Relaxed structures from a DFT study of SiH3(NMe2) adsorbed on bare θ-TaN(0001), ending in Ta

They can include metastable forms and reference structures, such as a clean host or a free molecule. Learned potentials proposed many of the starting structures, and made any amorphous part.

A slab (C2H9N37SiTa48), relaxed in r2SCAN+rVV10 with the first 36 atoms held:
97
Lattice="10.1499 0 0 -5.0749 8.79 0 0 0 30" pbc="T T F"
Ta 0 0 5
Ta 5.075 0 5
Ta 2.537 1.465 5
Ta 7.612 1.465 5
Ta 0 2.93 5
Ta 5.075 2.93 5
Ta -2.537 4.395 5
Ta 2.537 4.395 5
Ta 0 5.86 5
Ta 5.075 5.86 5
Ta -2.537 7.325 5
Ta 2.537 7.325 5
N 3.383 0 6.44
N 8.458 0 6.44
N 0.846 1.465 6.44
N 5.921 1.465 6.44
N -1.692 2.93 6.44
N 3.383 2.93 6.44
N 0.846 4.395 6.44
N 5.921 4.395 6.44
N -1.692 5.86 6.44
N 3.383 5.86 6.44
N -4.229 7.325 6.44
N 0.846 7.325 6.44
Ta 0 0 7.88
Ta 5.075 0 7.88
Ta 2.537 1.465 7.88
Ta 7.612 1.465 7.88
Ta 0 2.93 7.88
Ta 5.075 2.93 7.88
Ta -2.537 4.395 7.88
Ta 2.537 4.395 7.88
Ta 0 5.86 7.88
Ta 5.075 5.86 7.88
Ta -2.537 7.325 7.88
Ta 2.537 7.325 7.88
N 8.457 0.001 9.32
N 0.845 1.465 9.319
N 5.921 1.466 9.322
N 3.384 2.929 9.32
N 8.455 2.93 9.324
N 0.844 4.393 9.321
N 5.923 4.393 9.324
N -1.694 5.857 9.322
N 3.384 5.859 9.319
N 0.845 7.324 9.32
N 5.92 7.323 9.321
N -1.692 8.789 9.32
Ta -0.001 0.001 10.764
Ta 5.076 0.001 10.769
Ta 2.538 1.464 10.763
Ta 7.611 1.467 10.771
Ta -0.005 2.93 10.77
Ta 5.077 2.929 10.771
Ta 2.539 4.395 10.764
Ta 7.611 4.393 10.781
Ta -0.002 5.857 10.765
Ta 5.078 5.856 10.77
Ta -2.54 7.322 10.765
Ta 2.536 7.325 10.763
N 0.848 1.464 12.175
N 5.92 1.464 12.194
N -1.694 2.939 12.196
N 3.368 2.929 12.175
N 0.854 4.391 12.177
N 5.93 4.397 12.197
N -1.69 5.862 12.19
N 3.382 5.861 12.175
N 0.842 7.319 12.172
N 5.913 7.33 12.177
N -1.695 8.783 12.172
N 3.39 8.777 12.175
Ta 2.526 1.461 13.636
Ta 0.029 2.923 13.644
Ta 2.531 4.39 13.642
Ta 0.013 5.878 13.636
Ta 5.054 5.882 13.644
Ta -2.528 7.345 13.636
Ta 2.54 7.313 13.636
Ta 5.074 8.781 13.642
Ta 7.623 1.435 13.668
Ta 5.044 2.924 13.668
Ta -2.513 4.438 13.74
Ta -0.023 8.751 13.65
H 7.97 1.648 15.505
H 5.057 3.328 15.506
Si 6.576 2.599 15.719
N 7.487 4.174 16.016
H -0.785 3.209 16.303
H 5.714 5.317 16.309
C -1.389 4.006 16.746
H -0.817 4.938 16.711
H -2.923 6.152 16.718
C 6.706 5.191 16.751
H 6.28 2.084 17.088
H -1.584 3.741 17.793
H 6.576 4.885 17.797

A slab (C2H9N37SiTa48), relaxed in r2SCAN+rVV10 with the first 36 atoms held:
97
Lattice="10.1499 0 0 -5.0749 8.79 0 0 0 30" pbc="T T F"
Ta 0 0 5
Ta 5.075 0 5
Ta 2.537 1.465 5
Ta 7.612 1.465 5
Ta 0 2.93 5
Ta 5.075 2.93 5
Ta -2.537 4.395 5
Ta 2.537 4.395 5
Ta 0 5.86 5
Ta 5.075 5.86 5
Ta -2.537 7.325 5
Ta 2.537 7.325 5
N 3.383 0 6.44
N 8.458 0 6.44
N 0.846 1.465 6.44
N 5.921 1.465 6.44
N -1.692 2.93 6.44
N 3.383 2.93 6.44
N 0.846 4.395 6.44
N 5.921 4.395 6.44
N -1.692 5.86 6.44
N 3.383 5.86 6.44
N -4.229 7.325 6.44
N 0.846 7.325 6.44
Ta 0 0 7.88
Ta 5.075 0 7.88
Ta 2.537 1.465 7.88
Ta 7.612 1.465 7.88
Ta 0 2.93 7.88
Ta 5.075 2.93 7.88
Ta -2.537 4.395 7.88
Ta 2.537 4.395 7.88
Ta 0 5.86 7.88
Ta 5.075 5.86 7.88
Ta -2.537 7.325 7.88
Ta 2.537 7.325 7.88
N 3.383 0 9.322
N 8.457 0 9.322
N 0.845 1.465 9.322
N 5.921 1.465 9.324
N 3.385 2.929 9.322
N 8.457 2.929 9.324
N 0.845 4.393 9.323
N 5.921 4.393 9.322
N -1.692 5.858 9.323
N 3.383 5.86 9.322
N 0.845 7.324 9.322
N 5.919 7.324 9.322
Ta -0.001 0.002 10.767
Ta 5.076 0.002 10.771
Ta 2.541 1.463 10.768
Ta 7.612 1.466 10.771
Ta 0 2.929 10.771
Ta 5.075 2.929 10.769
Ta 2.538 4.396 10.767
Ta 7.611 4.393 10.772
Ta -0.001 5.858 10.766
Ta 5.074 5.859 10.768
Ta -2.539 7.322 10.765
Ta 2.534 7.327 10.767
N 0.857 1.459 12.184
N 5.92 1.463 12.192
N -1.688 2.929 12.194
N 3.374 2.927 12.184
N 0.849 4.392 12.18
N 5.916 4.399 12.189
N -1.69 5.865 12.181
N 3.375 5.867 12.178
N 0.841 7.323 12.183
N 5.914 7.327 12.177
N -1.694 8.783 12.179
N 3.386 8.777 12.183
Ta 2.519 1.471 13.649
Ta 0.031 2.928 13.648
Ta -2.541 4.403 13.634
Ta 2.535 4.402 13.645
Ta -0.001 5.862 13.64
Ta 5.071 5.884 13.648
Ta -2.546 7.337 13.642
Ta 2.541 7.308 13.647
Ta -0.024 8.746 13.645
Ta -5.065 8.78 13.647
Ta 7.633 1.422 13.678
Ta 5.045 2.938 13.674
H -0.843 4.405 14.682
H 7.471 1.309 15.587
H 5.001 2.736 15.584
Si 6.667 2.773 15.585
N 6.959 3.249 17.186
H 8.814 2.271 17.271
H 5.199 4.385 17.303
C 8.212 2.963 17.862
C 6.106 4.197 17.88
H -1.359 3.882 18.011
H 6.624 5.151 18.026
H 8.022 2.511 18.841
H 5.819 3.804 18.861

A slab (C2H9N37SiTa48), relaxed in r2SCAN+rVV10 with the first 36 atoms held:
97
Lattice="10.1499 0 0 -5.0749 8.79 0 0 0 30" pbc="T T F"
Ta 0 0 5
Ta 5.075 0 5
Ta 2.537 1.465 5
Ta 7.612 1.465 5
Ta 0 2.93 5
Ta 5.075 2.93 5
Ta -2.537 4.395 5
Ta 2.537 4.395 5
Ta 0 5.86 5
Ta 5.075 5.86 5
Ta -2.537 7.325 5
Ta 2.537 7.325 5
N 3.383 0 6.44
N 8.458 0 6.44
N 0.846 1.465 6.44
N 5.921 1.465 6.44
N -1.692 2.93 6.44
N 3.383 2.93 6.44
N 0.846 4.395 6.44
N 5.921 4.395 6.44
N -1.692 5.86 6.44
N 3.383 5.86 6.44
N -4.229 7.325 6.44
N 0.846 7.325 6.44
Ta 0 0 7.88
Ta 5.075 0 7.88
Ta 2.537 1.465 7.88
Ta 7.612 1.465 7.88
Ta 0 2.93 7.88
Ta 5.075 2.93 7.88
Ta -2.537 4.395 7.88
Ta 2.537 4.395 7.88
Ta 0 5.86 7.88
Ta 5.075 5.86 7.88
Ta -2.537 7.325 7.88
Ta 2.537 7.325 7.88
N 0.843 1.462 9.321
N 5.919 1.463 9.319
N 3.382 2.928 9.319
N 8.455 2.933 9.317
N 0.843 4.396 9.322
N 5.92 4.398 9.322
N -1.692 5.862 9.329
N 3.386 5.859 9.322
N -4.227 7.324 9.332
N 0.846 7.322 9.322
N -1.693 8.785 9.323
N 3.386 8.788 9.322
Ta 0.002 -0.001 10.777
Ta 2.536 1.461 10.761
Ta 7.61 1.465 10.756
Ta -0.004 2.932 10.759
Ta 5.07 2.929 10.761
Ta -2.538 4.401 10.768
Ta 2.538 4.393 10.762
Ta 0 5.859 10.775
Ta 5.077 5.861 10.779
Ta -2.538 7.324 10.793
Ta 2.541 7.322 10.766
Ta 0 8.785 10.762
N 3.39 0.014 12.181
N 8.443 0.007 12.173
N 0.851 1.484 12.165
N 5.906 1.461 12.168
N 3.376 2.922 12.181
N 8.446 2.938 12.17
N 0.853 4.385 12.179
N 5.921 4.38 12.181
N -1.673 5.862 12.216
N 3.374 5.851 12.177
N -4.226 7.32 12.231
N 0.861 7.323 12.183
Ta 5.095 0.03 13.629
Ta 2.513 1.453 13.631
Ta 7.594 1.491 13.614
Ta 0.01 2.94 13.626
Ta 5.046 2.905 13.637
Ta 7.578 4.32 13.637
Ta 2.519 4.378 13.637
Ta 2.542 7.315 13.636
Ta -0.008 0.032 13.653
Ta 5.045 5.788 13.707
Ta 0.045 5.89 13.691
Ta -2.495 7.34 13.707
H 8.414 0.076 14.731
N -1.245 6.386 15.37
H 5.012 5.838 15.605
Si 5.742 7.32 15.588
H -2.486 4.574 15.708
H -0.259 8.247 15.895
C -1.758 5.274 16.191
C -0.735 7.371 16.358
H -0.947 4.659 16.587
H -2.368 5.662 17.017
H 0.027 6.908 16.995
H -1.557 7.749 16.977
H -4.25 7.378 17.067

A slab (C2H9N37SiTa48), relaxed in r2SCAN+rVV10 with the first 36 atoms held:
97
Lattice="10.1499 0 0 -5.0749 8.79 0 0 0 30" pbc="T T F"
Ta 0 0 5
Ta 5.075 0 5
Ta 2.537 1.465 5
Ta 7.612 1.465 5
Ta 0 2.93 5
Ta 5.075 2.93 5
Ta -2.537 4.395 5
Ta 2.537 4.395 5
Ta 0 5.86 5
Ta 5.075 5.86 5
Ta -2.537 7.325 5
Ta 2.537 7.325 5
N 3.383 0 6.44
N 8.458 0 6.44
N 0.846 1.465 6.44
N 5.921 1.465 6.44
N -1.692 2.93 6.44
N 3.383 2.93 6.44
N 0.846 4.395 6.44
N 5.921 4.395 6.44
N -1.692 5.86 6.44
N 3.383 5.86 6.44
N -4.229 7.325 6.44
N 0.846 7.325 6.44
Ta 0 0 7.88
Ta 5.075 0 7.88
Ta 2.537 1.465 7.88
Ta 7.612 1.465 7.88
Ta 0 2.93 7.88
Ta 5.075 2.93 7.88
Ta -2.537 4.395 7.88
Ta 2.537 4.395 7.88
Ta 0 5.86 7.88
Ta 5.075 5.86 7.88
Ta -2.537 7.325 7.88
Ta 2.537 7.325 7.88
N 8.457 0.003 9.323
N 0.844 1.466 9.324
N 5.922 1.463 9.324
N 3.383 2.927 9.321
N 8.457 2.93 9.327
N 0.844 4.394 9.321
N 5.923 4.395 9.323
N -1.693 5.86 9.329
N 3.384 5.859 9.32
N -4.227 7.325 9.323
N 0.844 7.322 9.321
N -1.693 8.787 9.324
Ta 0.002 0.003 10.767
Ta 2.532 1.464 10.769
Ta 7.611 1.465 10.775
Ta -0.003 2.932 10.769
Ta 5.078 2.928 10.764
Ta -2.536 4.395 10.779
Ta 2.54 4.391 10.76
Ta -0.004 5.858 10.768
Ta 5.077 5.858 10.762
Ta -2.537 7.325 10.778
Ta 2.538 7.325 10.76
Ta -0.001 8.787 10.765
N 3.385 0.007 12.192
N 0.842 1.47 12.192
N 5.907 1.456 12.182
N 3.383 2.924 12.185
N 8.456 2.926 12.202
N 0.854 4.405 12.181
N 5.914 4.39 12.181
N -1.705 5.867 12.227
N 3.388 5.851 12.173
N 0.848 7.316 12.174
N 5.928 7.31 12.176
N 3.372 8.786 12.189
Ta 5.071 2.907 13.635
Ta 2.554 4.39 13.632
Ta 0.082 5.876 13.645
Ta 5.028 5.869 13.636
Ta 2.531 7.317 13.633
Ta -0.004 8.785 13.637
Ta 5.065 8.765 13.62
Ta 2.581 1.446 13.65
Ta 7.615 1.471 13.666
Ta 0.033 2.977 13.671
Ta 7.558 4.401 13.672
Ta -2.575 7.322 13.69
H 6.735 2.917 14.735
N -2.361 5.846 15.343
Si -0.587 1.481 15.589
H 0.151 2.957 15.565
H -0.197 5.472 15.645
H 5.688 5.903 15.891
C -1.126 5.847 16.151
C 6.688 5.862 16.344
H -0.926 6.822 16.597
H -1.197 5.087 16.94
H 6.726 4.955 16.957
H -3.385 6.749 16.981
H -0.654 1.439 17.075

A slab (C2H9N37SiTa48), relaxed in r2SCAN+rVV10 with the first 36 atoms held:
97
Lattice="10.1499 0 0 -5.0749 8.79 0 0 0 30" pbc="T T F"
Ta 0 0 5
Ta 5.075 0 5
Ta 2.537 1.465 5
Ta 7.612 1.465 5
Ta 0 2.93 5
Ta 5.075 2.93 5
Ta -2.537 4.395 5
Ta 2.537 4.395 5
Ta 0 5.86 5
Ta 5.075 5.86 5
Ta -2.537 7.325 5
Ta 2.537 7.325 5
N 3.383 0 6.44
N 8.458 0 6.44
N 0.846 1.465 6.44
N 5.921 1.465 6.44
N -1.692 2.93 6.44
N 3.383 2.93 6.44
N 0.846 4.395 6.44
N 5.921 4.395 6.44
N -1.692 5.86 6.44
N 3.383 5.86 6.44
N -4.229 7.325 6.44
N 0.846 7.325 6.44
Ta 0 0 7.88
Ta 5.075 0 7.88
Ta 2.537 1.465 7.88
Ta 7.612 1.465 7.88
Ta 0 2.93 7.88
Ta 5.075 2.93 7.88
Ta -2.537 4.395 7.88
Ta 2.537 4.395 7.88
Ta 0 5.86 7.88
Ta 5.075 5.86 7.88
Ta -2.537 7.325 7.88
Ta 2.537 7.325 7.88
N 0.844 1.466 9.325
N 5.92 1.464 9.322
N -1.692 2.931 9.323
N 3.381 2.932 9.324
N 0.843 4.397 9.327
N 5.923 4.394 9.324
N -1.692 5.86 9.331
N 3.383 5.859 9.323
N -4.226 7.324 9.325
N 0.843 7.32 9.326
N -1.693 8.787 9.322
N 3.384 8.787 9.324
Ta 0.002 0.002 10.77
Ta 2.534 1.467 10.763
Ta 7.612 1.46 10.759
Ta -0.005 2.933 10.766
Ta 5.074 2.93 10.763
Ta -2.538 4.396 10.771
Ta 2.536 4.398 10.771
Ta 0 5.857 10.784
Ta 5.08 5.86 10.766
Ta -2.538 7.322 10.773
Ta 2.537 7.321 10.766
Ta -0.002 8.785 10.762
N 0.84 1.469 12.19
N 5.926 1.463 12.174
N 3.388 2.941 12.185
N 8.444 2.923 12.181
N 0.843 4.396 12.202
N 5.932 4.39 12.194
N -1.704 5.861 12.222
N 3.396 5.868 12.181
N -4.223 7.33 12.2
N 0.844 7.32 12.196
N -1.687 8.778 12.169
N 3.385 8.78 12.184
Ta 5.076 0.054 13.618
Ta 2.574 1.451 13.608
Ta 7.616 1.465 13.622
Ta 5.089 2.937 13.641
Ta 2.529 4.398 13.649
Ta 5.026 5.855 13.634
Ta 2.56 7.32 13.638
Ta -0.033 2.903 13.663
Ta 7.589 4.365 13.673
Ta -0.006 5.865 13.707
Ta -2.545 7.352 13.687
Ta 5.06 8.743 13.655
H 0.845 7.366 14.75
N -1.593 5.906 15.274
H -0.065 2.7 15.548
Si 1.586 2.762 15.571
H -2.01 3.769 15.595
H -1.94 8.066 15.552
C -1.94 4.755 16.138
C -1.836 7.093 16.127
H 7.282 4.93 16.681
H -0.953 7.297 16.74
H -1.115 4.554 16.828
H -2.718 6.967 16.755
H 1.652 2.783 17.06

A slab (C2H9N37SiTa48), relaxed in rev-vdW-DF2 with the first 36 atoms held:
97
Lattice="10.1844 0 0 -5.0922 8.8199 0 0 0 30.102" pbc="T T F"
Ta 0 0 5.017
Ta 5.092 0 5.017
Ta 2.546 1.47 5.017
Ta 7.638 1.47 5.017
Ta 0 2.94 5.017
Ta 5.092 2.94 5.017
Ta -2.546 4.41 5.017
Ta 2.546 4.41 5.017
Ta 0 5.88 5.017
Ta 5.092 5.88 5.017
Ta -2.546 7.35 5.017
Ta 2.546 7.35 5.017
N 3.394 0 6.462
N 8.487 0 6.462
N 0.849 1.47 6.462
N 5.941 1.47 6.462
N -1.698 2.94 6.462
N 3.395 2.94 6.462
N 0.849 4.41 6.462
N 5.941 4.41 6.462
N -1.698 5.88 6.462
N 3.394 5.88 6.462
N -4.243 7.35 6.462
N 0.849 7.35 6.462
Ta 0 0 7.907
Ta 5.092 0 7.907
Ta 2.546 1.47 7.907
Ta 7.638 1.47 7.907
Ta 0 2.94 7.907
Ta 5.092 2.94 7.907
Ta -2.546 4.41 7.907
Ta 2.546 4.41 7.907
Ta 0 5.88 7.907
Ta 5.092 5.88 7.907
Ta -2.546 7.35 7.907
Ta 2.546 7.35 7.907
N 8.486 0 9.352
N 0.848 1.47 9.353
N 5.94 1.47 9.353
N 3.396 2.939 9.352
N 8.484 2.942 9.356
N 0.849 4.41 9.351
N 5.942 4.409 9.359
N -1.7 5.877 9.356
N 3.397 5.879 9.352
N 0.848 7.349 9.353
N 5.94 7.348 9.353
N -1.699 8.818 9.352
Ta 5.09 0 10.802
Ta 10.183 0 10.802
Ta 2.547 1.47 10.801
Ta 7.635 1.475 10.805
Ta 0 2.943 10.803
Ta 5.094 2.941 10.807
Ta 2.549 4.41 10.8
Ta 7.636 4.41 10.82
Ta 0 5.878 10.803
Ta 5.094 5.878 10.807
Ta -2.549 7.344 10.805
Ta 2.547 7.35 10.801
N 8.481 0.009 12.215
N 0.847 1.469 12.212
N 5.945 1.454 12.221
N -1.694 2.944 12.232
N 3.385 2.939 12.218
N 0.858 4.408 12.221
N -1.694 5.873 12.232
N 3.385 5.879 12.218
N 0.847 7.348 12.212
N -4.241 7.364 12.221
N -1.702 8.809 12.215
N 5.951 4.41 12.252
Ta -0.008 0.029 13.687
Ta 7.653 1.446 13.682
Ta 2.529 1.465 13.685
Ta 0.015 2.928 13.683
Ta 5.077 2.916 13.707
Ta 2.546 4.408 13.678
Ta 0.017 5.886 13.681
Ta 5.074 5.907 13.706
Ta -2.531 7.372 13.681
Ta 2.527 7.351 13.686
Ta -0.004 8.789 13.688
Ta -2.491 4.408 13.791
H 5.439 6.127 15.549
H 5.433 2.697 15.552
Si 5.493 4.411 15.774
N 7.329 4.41 16.087
H 7.436 2.29 16.369
H -2.744 6.529 16.369
H -1.281 3.194 16.839
C 7.802 3.218 16.834
C -2.382 5.6 16.834
H -1.281 5.622 16.842
H 4.873 4.412 17.141
H 7.432 3.253 17.876
H -2.755 5.567 17.876

A slab (C2H9N37SiTa48), relaxed in vdW-DF2 with the first 36 atoms held:
97
Lattice="10.427 0 0 -5.2135 9.03 0 0 0 30.819" pbc="T T F"
Ta 0 0 5.137
Ta 5.214 0 5.137
Ta 2.606 1.505 5.137
Ta 7.82 1.505 5.137
Ta 0 3.01 5.137
Ta 5.214 3.01 5.137
Ta -2.606 4.515 5.137
Ta 2.606 4.515 5.137
Ta 0 6.02 5.137
Ta 5.213 6.02 5.137
Ta -2.606 7.525 5.137
Ta 2.606 7.525 5.137
N 3.475 0 6.616
N 8.689 0 6.616
N 0.869 1.505 6.616
N 6.083 1.505 6.616
N -1.738 3.01 6.616
N 3.475 3.01 6.616
N 0.869 4.515 6.616
N 6.083 4.515 6.616
N -1.738 6.02 6.616
N 3.475 6.02 6.616
N -4.345 7.525 6.616
N 0.869 7.525 6.616
Ta 0 0 8.095
Ta 5.214 0 8.095
Ta 2.606 1.505 8.095
Ta 7.82 1.505 8.095
Ta 0 3.01 8.095
Ta 5.214 3.01 8.095
Ta -2.606 4.515 8.095
Ta 2.606 4.515 8.095
Ta 0 6.02 8.095
Ta 5.213 6.02 8.095
Ta -2.606 7.525 8.095
Ta 2.606 7.525 8.095
N 8.688 0 9.573
N 0.868 1.505 9.575
N 6.082 1.505 9.574
N 3.477 3.009 9.573
N 8.686 3.012 9.578
N 0.868 4.514 9.573
N 6.084 4.514 9.582
N -1.741 6.016 9.578
N 3.478 6.019 9.573
N 0.868 7.524 9.575
N 6.082 7.523 9.574
N -1.739 9.029 9.574
Ta 5.211 0 11.059
Ta 2.608 1.504 11.059
Ta 7.816 1.512 11.062
Ta 0 3.013 11.06
Ta 5.215 3.011 11.068
Ta 2.611 4.515 11.058
Ta 7.817 4.514 11.084
Ta 0 6.017 11.06
Ta 5.215 6.017 11.068
Ta -2.611 7.517 11.062
Ta 2.609 7.525 11.059
Ta 5.212 9.029 11.059
N 8.683 0.009 12.493
N 0.867 1.503 12.493
N 6.083 1.493 12.505
N -1.734 3.016 12.516
N 3.47 3.008 12.502
N 0.88 4.513 12.501
N 6.085 4.514 12.544
N -1.734 6.01 12.516
N 3.471 6.019 12.502
N -4.346 7.534 12.505
N 0.867 7.523 12.493
N -1.744 9.018 12.493
Ta -0.006 0.032 14.016
Ta 2.588 1.504 14.015
Ta 7.841 1.467 14.005
Ta 0.013 2.996 14.013
Ta 2.591 4.512 14.004
Ta 0.016 6.026 14.011
Ta 2.586 7.521 14.016
Ta -2.585 7.56 14.005
Ta -0.001 8.994 14.017
Ta 5.196 2.983 14.059
Ta -2.538 4.513 14.146
Ta 5.193 6.048 14.06
H 5.498 2.825 15.94
H 5.499 6.2 15.94
Si 5.595 4.513 16.166
N 7.435 4.514 16.52
H 7.565 2.39 16.82
H -2.863 6.639 16.821
H -1.433 3.302 17.336
C 7.902 3.31 17.294
C -2.524 5.719 17.294
H -1.433 5.728 17.332
H 4.929 4.514 17.499
H 7.501 3.343 18.314
H -2.922 5.686 18.316

A slab (C2H9N37SiTa48), relaxed in rev-vdW-DF2 with the first 36 atoms held:
97
Lattice="10.1844 0 0 -5.0922 8.8199 0 0 0 30.102" pbc="T T F"
Ta 0 0 5.017
Ta 5.092 0 5.017
Ta 2.546 1.47 5.017
Ta 7.638 1.47 5.017
Ta 0 2.94 5.017
Ta 5.092 2.94 5.017
Ta -2.546 4.41 5.017
Ta 2.546 4.41 5.017
Ta 0 5.88 5.017
Ta 5.092 5.88 5.017
Ta -2.546 7.35 5.017
Ta 2.546 7.35 5.017
N 3.394 0 6.462
N 8.487 0 6.462
N 0.849 1.47 6.462
N 5.941 1.47 6.462
N -1.698 2.94 6.462
N 3.395 2.94 6.462
N 0.849 4.41 6.462
N 5.941 4.41 6.462
N -1.698 5.88 6.462
N 3.394 5.88 6.462
N -4.243 7.35 6.462
N 0.849 7.35 6.462
Ta 0 0 7.907
Ta 5.092 0 7.907
Ta 2.546 1.47 7.907
Ta 7.638 1.47 7.907
Ta 0 2.94 7.907
Ta 5.092 2.94 7.907
Ta -2.546 4.41 7.907
Ta 2.546 4.41 7.907
Ta 0 5.88 7.907
Ta 5.092 5.88 7.907
Ta -2.546 7.35 7.907
Ta 2.546 7.35 7.907
N 8.486 0.003 9.354
N 0.847 1.471 9.356
N 5.942 1.469 9.356
N -1.698 2.941 9.358
N 3.395 2.938 9.353
N 0.847 4.409 9.353
N 5.943 4.41 9.355
N -1.699 5.88 9.36
N 3.395 5.879 9.353
N 0.847 7.347 9.353
N -4.241 7.351 9.355
N -1.699 8.818 9.356
Ta 0.001 0.003 10.804
Ta 2.54 1.47 10.805
Ta 7.636 1.471 10.811
Ta -0.003 2.942 10.805
Ta 5.095 2.938 10.801
Ta -2.544 4.41 10.814
Ta 2.548 4.406 10.797
Ta -0.004 5.878 10.803
Ta 5.094 5.879 10.799
Ta -2.546 7.351 10.813
Ta 2.547 7.351 10.797
Ta -0.001 8.818 10.802
N 3.396 0.007 12.232
N 0.844 1.475 12.234
N 5.928 1.463 12.223
N 3.394 2.935 12.226
N 8.486 2.936 12.244
N 0.854 4.42 12.222
N 5.934 4.407 12.223
N 3.4 5.871 12.214
N 0.849 7.341 12.214
N 5.948 7.335 12.22
N 3.383 8.818 12.231
N -1.711 5.886 12.259
Ta 2.586 1.447 13.69
Ta 7.64 1.477 13.708
Ta 5.084 2.923 13.678
Ta 0.033 2.983 13.716
Ta 2.561 4.402 13.677
Ta 7.589 4.424 13.715
Ta 0.078 5.898 13.687
Ta 5.04 5.887 13.677
Ta -2.579 7.338 13.735
Ta 2.541 7.347 13.677
Ta -0.005 8.816 13.681
Ta 5.084 8.792 13.667
H 6.759 2.933 14.785
N -2.424 5.865 15.412
Si -0.612 1.485 15.644
H 0.14 2.965 15.622
H -0.253 5.476 15.691
H 5.648 5.904 15.94
C -1.181 5.865 16.213
C 6.653 5.876 16.407
H -0.967 6.848 16.657
H 6.692 4.965 17.032
H -1.247 5.105 17.016
H -3.47 6.774 17.047
H -0.68 1.439 17.141

A slab (C2H9N37SiTa48), relaxed in vdW-DF2 with the first 36 atoms held:
97
Lattice="10.427 0 0 -5.2135 9.03 0 0 0 30.819" pbc="T T F"
Ta 0 0 5.137
Ta 5.214 0 5.137
Ta 2.606 1.505 5.137
Ta 7.82 1.505 5.137
Ta 0 3.01 5.137
Ta 5.214 3.01 5.137
Ta -2.606 4.515 5.137
Ta 2.606 4.515 5.137
Ta 0 6.02 5.137
Ta 5.213 6.02 5.137
Ta -2.606 7.525 5.137
Ta 2.606 7.525 5.137
N 3.475 0 6.616
N 8.689 0 6.616
N 0.869 1.505 6.616
N 6.083 1.505 6.616
N -1.738 3.01 6.616
N 3.475 3.01 6.616
N 0.869 4.515 6.616
N 6.083 4.515 6.616
N -1.738 6.02 6.616
N 3.475 6.02 6.616
N -4.345 7.525 6.616
N 0.869 7.525 6.616
Ta 0 0 8.095
Ta 5.214 0 8.095
Ta 2.606 1.505 8.095
Ta 7.82 1.505 8.095
Ta 0 3.01 8.095
Ta 5.214 3.01 8.095
Ta -2.606 4.515 8.095
Ta 2.606 4.515 8.095
Ta 0 6.02 8.095
Ta 5.213 6.02 8.095
Ta -2.606 7.525 8.095
Ta 2.606 7.525 8.095
N 8.688 0.003 9.577
N 0.867 1.506 9.579
N 6.084 1.504 9.578
N -1.739 3.01 9.582
N 3.476 3.008 9.575
N 0.866 4.513 9.575
N 6.085 4.514 9.577
N -1.74 6.02 9.584
N 3.476 6.019 9.573
N -4.342 7.526 9.578
N 0.867 7.522 9.574
N -1.739 9.027 9.579
Ta 0.002 0.005 11.064
Ta 2.6 1.504 11.064
Ta 7.819 1.506 11.071
Ta -0.004 3.011 11.066
Ta 5.219 3.008 11.057
Ta -2.605 4.515 11.076
Ta 2.609 4.51 11.053
Ta -0.006 6.017 11.06
Ta 5.218 6.019 11.054
Ta -2.607 7.527 11.076
Ta 2.609 7.526 11.053
Ta -0.001 9.027 11.059
N 3.477 0.008 12.518
N 8.679 0 12.52
N 0.861 1.511 12.521
N 6.07 1.498 12.505
N 3.479 3.004 12.508
N 8.686 3.008 12.537
N 0.872 4.52 12.505
N 6.08 4.51 12.507
N 3.485 6.01 12.491
N -4.338 7.514 12.506
N 0.871 7.511 12.493
N -1.76 6.027 12.55
Ta 2.662 1.477 14.018
Ta 7.82 1.506 14.042
Ta 5.198 2.992 14.006
Ta 2.628 4.502 14.003
Ta 0.104 6.034 14.008
Ta 5.147 6.029 13.996
Ta 2.6 7.519 14.001
Ta -0.002 9.026 14.009
Ta 5.205 8.998 14.009
Ta 0.037 3.06 14.066
Ta 7.775 4.549 14.058
Ta -2.644 7.515 14.088
H 6.916 3.014 15.084
N -2.503 6.026 15.829
Si -0.654 1.502 16.002
H 0.077 2.978 15.988
H -0.312 6.044 16.145
H 5.809 5.99 16.344
C -1.276 6.022 16.69
C 6.791 5.99 16.826
H -1.233 5.117 17.307
H -1.251 6.909 17.332
H 6.851 5.081 17.437
H -0.757 1.469 17.488
H -3.599 6.871 17.476
